Relaxed structures: In0.25Al0.4375Ga0.3125As/In0.625Al0.3125Ga0.0625As on InP(001)

Each layer is strained to the substrate's lattice, and an alloy is one quasirandom cell.

Bulk In0.25Al0.4375Ga0.3125As, strained in its (001) plane (7 Al, 16 As, 5 Ga and 4 In atoms), relaxed in r2SCAN+rVV10:
32
Lattice="8.3226 0 0 0 8.3226 0 0 0 11.286" pbc="T T T"
Ga 4.217 0.014 0.726
Al 8.28 0.012 0.731
Ga 4.212 4.146 0.732
Ga 8.274 4.143 0.739
As 2.076 0.092 2.005
As 2.082 4.073 2.039
As 6.261 8.322 2.143
As 6.241 4.161 2.175
Ga 2.065 2.064 3.486
Al 6.253 2.063 3.505
In 2.059 6.259 3.506
Al 6.255 6.259 3.512
As 4.169 1.985 4.829
As 8.306 2.078 4.91
As 4.266 6.342 4.917
As 8.207 6.241 5.001
Al 4.206 0.022 6.322
Al 8.279 0.017 6.323
In 4.212 4.141 6.323
Al 8.271 4.142 6.323
As 2.082 0 7.582
As 1.981 4.162 7.666
As 6.244 0.014 7.781
As 6.339 4.153 7.864
In 2.064 2.061 9.191
Ga 6.259 2.069 9.199
In 2.066 6.262 9.194
Al 6.261 6.257 9.205
As 4.264 2.081 10.636
As 8.218 2.068 10.667
As 4.254 6.241 10.658
As 8.23 6.251 10.69

A superlattice of the two layers (18 Al, 48 As, 10 Ga and 20 In atoms), relaxed in r2SCAN:
96
Lattice="8.3226 0 0 0 8.3226 0 0 0 34.8269" pbc="T T T"
Ga 4.194 0.001 0.643
Al 8.298 0.002 0.601
Ga 4.192 4.156 0.703
Ga 8.292 4.156 0.693
As 2.061 0.07 1.94
As 2.077 4.089 2.019
As 6.271 8.321 2.031
As 6.245 4.162 2.113
Ga 2.059 2.054 3.424
Al 6.257 2.054 3.428
Al 6.259 6.268 3.436
In 2.054 6.267 3.48
As 4.174 1.979 4.763
As 8.3 2.074 4.853
As 4.279 6.345 4.86
As 8.193 6.243 4.953
Al 4.212 0.022 6.265
Al 8.275 0.018 6.269
In 4.218 4.137 6.268
Al 8.268 4.139 6.274
As 2.082 0.001 7.519
As 1.981 4.163 7.621
As 6.245 0.014 7.726
As 6.342 4.153 7.826
In 2.061 2.051 9.143
In 2.063 6.275 9.147
Ga 6.261 2.057 9.154
Al 6.264 6.268 9.161
As 8.217 2.047 10.631
As 4.265 2.067 10.585
As 4.255 6.26 10.611
As 8.229 6.278 10.658
Ga 4.216 4.146 11.936
Ga 8.272 4.144 11.949
Ga 4.219 0.021 12
Al 8.275 0.019 12.039
As 2.086 4.072 13.222
As 2.092 0.106 13.315
As 6.239 4.162 13.374
As 6.239 0.004 13.468
Ga 2.088 2.13 14.747
In 2.086 6.212 14.735
Al 6.236 2.122 14.778
Al 6.236 6.206 14.777
As 4.169 2.193 16.145
As 8.316 2.19 16.134
As 4.252 6.14 16.205
As 8.231 6.141 16.196
In 4.195 0.016 17.638
In 8.29 0.015 17.63
Al 4.187 4.16 17.647
Al 8.297 4.159 17.64
As 2.079 4.16 18.964
As 2.078 0.008 19.139
As 6.243 4.226 19.072
As 6.245 8.249 19.248
In 2.08 2.128 20.641
In 2.079 6.2 20.629
Al 6.242 6.202 20.596
In 6.242 2.119 20.673
As 4.279 6.224 22.077
As 8.204 6.225 22.078
As 0.008 2.084 22.229
As 4.152 2.083 22.228
In 4.199 4.202 23.732
In 8.284 4.202 23.732
In 4.198 8.269 23.738
In 8.285 8.27 23.738
As 2.08 4.274 25.246
As 2.08 8.209 25.293
As 6.242 4.153 25.359
As 6.242 8.317 25.404
In 2.08 2.106 26.729
Al 6.242 2.103 26.742
Al 2.08 6.213 26.717
Ga 6.242 6.207 26.73
As 0.003 6.146 28.085
As 4.157 6.146 28.083
As 4.271 2.171 28.2
As 8.211 2.171 28.203
Al 4.194 4.199 29.598
Al 8.288 4.199 29.603
In 4.199 8.279 29.619
In 8.284 8.28 29.622
As 2.082 4.176 30.909
As 6.238 4.299 31.03
As 2.081 0.001 31.122
As 6.24 8.198 31.243
In 2.084 2.148 32.587
In 6.239 2.14 32.554
In 2.083 6.189 32.607
Al 6.24 6.191 32.644
As 8.305 2.113 34.141
As 4.246 6.208 34.12
As 8.236 6.206 34.108
As 4.18 2.109 34.154
